Relaxed structures: P-6m2 NbN(10-10) on Fm-3m Cs2PtCl6(100)

13 cells of NbN(10-10) on 2 of Cs2PtCl6(100), with [1-21-2] along [001]; the film is strained by −2.0% and −4.5% in the plane and +1.8% along its normal. The learned potential PET-MAD placed the film on the substrate, for up to three pairs of terminations. DFT then relaxed up to 6 Å on each side of the interface, with the rest of the substrate held and the rest of the film rigid, and the same atoms of each slab alone.

The interface (48 Cl, 16 Cs, 65 N, 65 Nb and 8 Pt atoms), relaxed in r2SCAN+rVV10:
202
Lattice="7.1792 7.1792 0 -7.1792 7.1792 0 0 0 48" pbc="T T F"
Cl -3.593 10.762 6.968
Cl 3.586 10.762 6.968
Cs -3.595 7.176 7.08
Cs 3.584 7.176 7.08
Cl -1.928 1.936 9.33
Cl 1.931 1.933 9.336
Cl -1.93 5.236 9.328
Cl 1.926 5.231 9.33
Cl -1.928 9.115 9.33
Cl 1.931 9.113 9.336
Pt -3.589 10.765 9.32
Pt 3.59 10.765 9.32
Cl -1.93 12.415 9.328
Cl 1.926 12.41 9.33
Cl -3.587 3.588 11.654
Cl -3.587 10.767 11.654
Cs 0.002 3.587 11.877
Cs -3.588 7.175 11.933
Cs 3.591 7.175 11.933
Cs 0.002 10.766 11.877
Cl -0.002 7.177 12.131
Cl 7.177 7.177 12.131
Pt 0 0 14.471
Cl -1.654 1.654 14.471
Cl 1.654 1.654 14.471
Cl -5.525 5.525 14.471
Cl -1.654 5.526 14.471
Cl 1.654 5.526 14.471
Cl 5.526 5.526 14.471
Pt 0 7.179 14.471
Cl -1.654 8.833 14.471
Cl 1.654 8.833 14.471
Cl 0 0 16.809
Cl 0 7.179 16.809
Cs 0 3.59 17.009
Cs -3.59 7.179 17.009
Cs 3.59 7.179 17.009
Cs 0 10.769 17.009
Cl -3.59 3.59 17.209
Cl 3.59 3.59 17.209
Cl -1.936 1.936 19.547
Cl 1.936 1.936 19.547
Pt -3.59 3.59 19.547
Pt 3.59 3.59 19.547
Cl -5.243 5.243 19.547
Cl -1.936 5.243 19.547
Cl 1.936 5.243 19.547
Cl 5.243 5.243 19.547
Cl -1.936 9.115 19.547
Cl 1.936 9.115 19.547
Cl -3.59 3.589 21.886
Cl 3.59 3.589 21.886
Cs 0.01 3.583 22.079
Cs -3.598 7.161 22.121
Cs 3.594 7.196 22.116
Cs -0.011 10.77 22.084
Cl 0.001 0.003 22.346
Cl -0.005 7.172 22.307
Cl -1.643 5.5 24.634
Cl 1.695 5.556 24.616
Pt -0.001 7.164 24.642
Cl -1.698 8.773 24.628
Cl 1.641 8.829 24.631
Pt -0.005 0.007 24.682
Cl -1.644 1.674 24.665
Cl 5.479 5.576 24.656
Cl -5.487 8.794 24.665
Cl 1.637 12.699 24.675
Cs 0.097 3.614 26.829
Cs -0.1 10.738 26.806
Cl 0.013 7.168 26.988
Cl 7.159 7.179 27.028
N 1.943 2.249 29.932
N -0.816 2.799 29.936
N 2.493 4.998 29.934
N -0.264 5.543 29.943
N -3.027 6.105 29.944
N 3.051 7.766 29.946
N -2.468 8.875 29.938
N 3.602 10.526 29.938
N 0.84 11.076 29.937
N -1.915 11.626 29.929
N -5.785 6.657 29.958
N 5.808 7.211 29.961
N 0.289 8.329 29.954
Nb 0.289 1.136 30.579
Nb 0.843 3.9 30.607
Nb -1.923 4.453 30.594
Nb -4.682 5.005 30.587
Nb 4.154 6.108 30.58
Nb 1.393 6.662 30.574
Nb -1.368 7.211 30.571
Nb -4.129 7.766 30.578
Nb 4.707 8.869 30.585
Nb 1.948 9.42 30.592
Nb -0.817 9.971 30.607
Nb -3.577 10.527 30.582
Nb -0.264 12.739 30.59
N 2.776 6.384 32.346
N 0.012 6.937 32.344
N -2.751 7.49 32.345
N -5.508 8.043 32.348
N -1.093 1.416 32.35
N 2.22 3.624 32.355
N -0.539 4.175 32.358
N -3.301 4.728 32.353
N 5.534 5.831 32.352
N 3.326 9.146 32.352
N 0.565 9.699 32.358
N -2.195 10.251 32.354
N 1.118 12.459 32.353
Nb 0.564 2.516 33.233
Nb -2.197 3.07 33.234
Nb 3.878 4.728 33.231
Nb 1.117 5.283 33.233
Nb -1.644 5.835 33.23
Nb -4.405 6.386 33.233
Nb 4.431 7.489 33.232
Nb 1.669 8.039 33.23
Nb -1.092 8.591 33.232
Nb -3.853 9.145 33.231
Nb 2.222 10.803 33.234
Nb -0.539 11.357 33.236
Nb 0.013 14.117 33.231
N 1.946 2.245 34.961
N -0.816 2.797 34.961
N 2.498 5.006 34.961
N -0.263 5.558 34.961
N -3.025 6.11 34.961
N -5.786 6.663 34.961
N 5.811 7.215 34.961
N 3.05 7.767 34.961
N 0.289 8.319 34.961
N -2.472 8.872 34.961
N 3.602 10.528 34.961
N 0.841 11.081 34.961
N -1.92 11.633 34.961
Nb 0.289 1.137 35.845
Nb 0.841 3.898 35.845
Nb -1.92 4.45 35.845
Nb -4.681 5.003 35.845
Nb 4.155 6.107 35.845
Nb 1.393 6.659 35.845
Nb -1.368 7.212 35.845
Nb -4.129 7.764 35.845
Nb 4.707 8.868 35.845
Nb 1.946 9.421 35.845
Nb -0.816 9.973 35.845
Nb -3.577 10.525 35.845
Nb -0.263 12.734 35.845
N -1.093 1.41 37.565
N 2.221 3.619 37.565
N -0.541 4.172 37.565
N -3.302 4.724 37.565
N 5.534 5.828 37.565
N 2.773 6.381 37.565
N 0.012 6.933 37.565
N -2.75 7.485 37.565
N -5.511 8.037 37.565
N 3.325 9.142 37.565
N 0.564 9.694 37.565
N -2.197 10.246 37.565
N 1.116 12.455 37.565
Nb 0.564 2.515 38.451
Nb -2.197 3.067 38.451
Nb 3.878 4.724 38.451
Nb 1.117 5.276 38.451
Nb -1.645 5.829 38.451
Nb -4.406 6.381 38.451
Nb 4.43 7.485 38.451
Nb 1.669 8.038 38.451
Nb -1.092 8.59 38.451
Nb -3.854 9.142 38.451
Nb 2.221 10.799 38.451
Nb -0.54 11.351 38.451
Nb 0.012 14.112 38.451
N 1.945 2.239 40.139
N -0.817 2.791 40.139
N 2.497 5 40.139
N -0.264 5.552 40.139
N -3.026 6.104 40.139
N -5.787 6.657 40.139
N 5.81 7.209 40.139
N 3.049 7.761 40.139
N 0.288 8.313 40.139
N -2.473 8.866 40.139
N 3.601 10.522 40.139
N 0.84 11.075 40.139
N -1.921 11.627 40.139
Nb 0.291 1.135 41.054
Nb 0.843 3.897 41.054
Nb -1.918 4.449 41.054
Nb -4.679 5.001 41.054
Nb 4.157 6.106 41.054
Nb 1.395 6.658 41.054
Nb -1.366 7.21 41.054
Nb -4.127 7.763 41.054
Nb 4.709 8.867 41.054
Nb 1.948 9.419 41.054
Nb -0.814 9.972 41.054
Nb -3.575 10.524 41.054
Nb -0.261 12.733 41.054

The strained slab of P-6m2 NbN(10-10) alone (65 N and 65 Nb atoms), relaxed in r2SCAN+rVV10:
130
Lattice="7.1792 7.1792 0 -7.1792 7.1792 0 0 0 25.6" pbc="T T F"
N 1.947 2.244 7.237
N -0.814 2.796 7.237
N 2.499 5.006 7.237
N -0.262 5.558 7.237
N -3.023 6.11 7.237
N -5.784 6.662 7.237
N 5.813 7.215 7.237
N 3.052 7.767 7.237
N 0.29 8.319 7.237
N -2.471 8.871 7.237
N 3.604 10.528 7.237
N 0.843 11.08 7.237
N -1.919 11.633 7.237
Nb 0.29 1.14 7.881
Nb 0.843 3.901 7.881
Nb -1.919 4.454 7.881
Nb -4.68 5.006 7.881
Nb 4.156 6.11 7.881
Nb 1.395 6.663 7.881
Nb -1.366 7.215 7.881
Nb -4.128 7.767 7.881
Nb 4.708 8.872 7.881
Nb 1.947 9.424 7.881
Nb -0.814 9.976 7.881
Nb -3.575 10.528 7.881
Nb -0.262 12.737 7.881
N -1.09 1.416 9.646
N 2.223 3.625 9.646
N -0.538 4.177 9.646
N -3.299 4.729 9.646
N 5.537 5.834 9.646
N 2.775 6.386 9.646
N 0.014 6.939 9.646
N -2.747 7.491 9.646
N -5.508 8.043 9.646
N 3.328 9.148 9.646
N 0.567 9.7 9.646
N -2.195 10.252 9.646
N 1.119 12.461 9.646
Nb 0.567 2.521 10.527
Nb -2.195 3.073 10.527
Nb 3.88 4.73 10.527
Nb 1.119 5.282 10.527
Nb -1.642 5.834 10.527
Nb -4.404 6.386 10.527
Nb 4.432 7.491 10.527
Nb 1.671 8.043 10.527
Nb -1.09 8.595 10.527
Nb -3.851 9.148 10.527
Nb 2.223 10.804 10.527
Nb -0.538 11.357 10.527
Nb 0.014 14.118 10.527
N 1.948 2.247 12.253
N -0.814 2.799 12.253
N 2.5 5.008 12.253
N -0.261 5.56 12.253
N -3.022 6.112 12.253
N -5.784 6.665 12.253
N 5.813 7.217 12.253
N 3.052 7.769 12.253
N 0.291 8.322 12.253
N -2.47 8.874 12.253
N 3.604 10.53 12.253
N 0.843 11.083 12.253
N -1.918 11.635 12.253
Nb 0.291 1.139 13.137
Nb 0.843 3.9 13.137
Nb -1.918 4.452 13.137
Nb -4.679 5.005 13.137
Nb 4.157 6.109 13.137
Nb 1.396 6.662 13.137
Nb -1.366 7.214 13.137
Nb -4.127 7.766 13.137
Nb 4.709 8.87 13.137
Nb 1.948 9.423 13.137
Nb -0.813 9.975 13.137
Nb -3.575 10.527 13.137
Nb -0.261 12.736 13.137
N -1.091 1.413 14.857
N 2.223 3.621 14.857
N -0.538 4.174 14.857
N -3.3 4.726 14.857
N 5.536 5.83 14.857
N 2.775 6.383 14.857
N 0.014 6.935 14.857
N -2.747 7.487 14.857
N -5.509 8.04 14.857
N 3.327 9.144 14.857
N 0.566 9.696 14.857
N -2.195 10.248 14.857
N 1.118 12.457 14.857
Nb 0.566 2.517 15.744
Nb -2.195 3.07 15.744
Nb 3.88 4.726 15.744
Nb 1.119 5.279 15.744
Nb -1.643 5.831 15.744
Nb -4.404 6.383 15.744
Nb 4.432 7.487 15.744
Nb 1.671 8.04 15.744
Nb -1.09 8.592 15.744
Nb -3.852 9.144 15.744
Nb 2.223 10.801 15.744
Nb -0.538 11.353 15.744
Nb 0.014 14.114 15.744
N 1.947 2.241 17.431
N -0.814 2.793 17.431
N 2.499 5.002 17.431
N -0.262 5.554 17.431
N -3.023 6.106 17.431
N -5.785 6.659 17.431
N 5.813 7.211 17.431
N 3.051 7.763 17.431
N 0.29 8.315 17.431
N -2.471 8.868 17.431
N 3.604 10.524 17.431
N 0.842 11.077 17.431
N -1.919 11.629 17.431
Nb 0.293 1.138 18.347
Nb 0.845 3.899 18.347
Nb -1.916 4.451 18.347
Nb -4.677 5.003 18.347
Nb 4.159 6.108 18.347
Nb 1.397 6.66 18.347
Nb -1.364 7.212 18.347
Nb -4.125 7.765 18.347
Nb 4.711 8.869 18.347
Nb 1.95 9.421 18.347
Nb -0.812 9.974 18.347
Nb -3.573 10.526 18.347
Nb -0.259 12.735 18.347
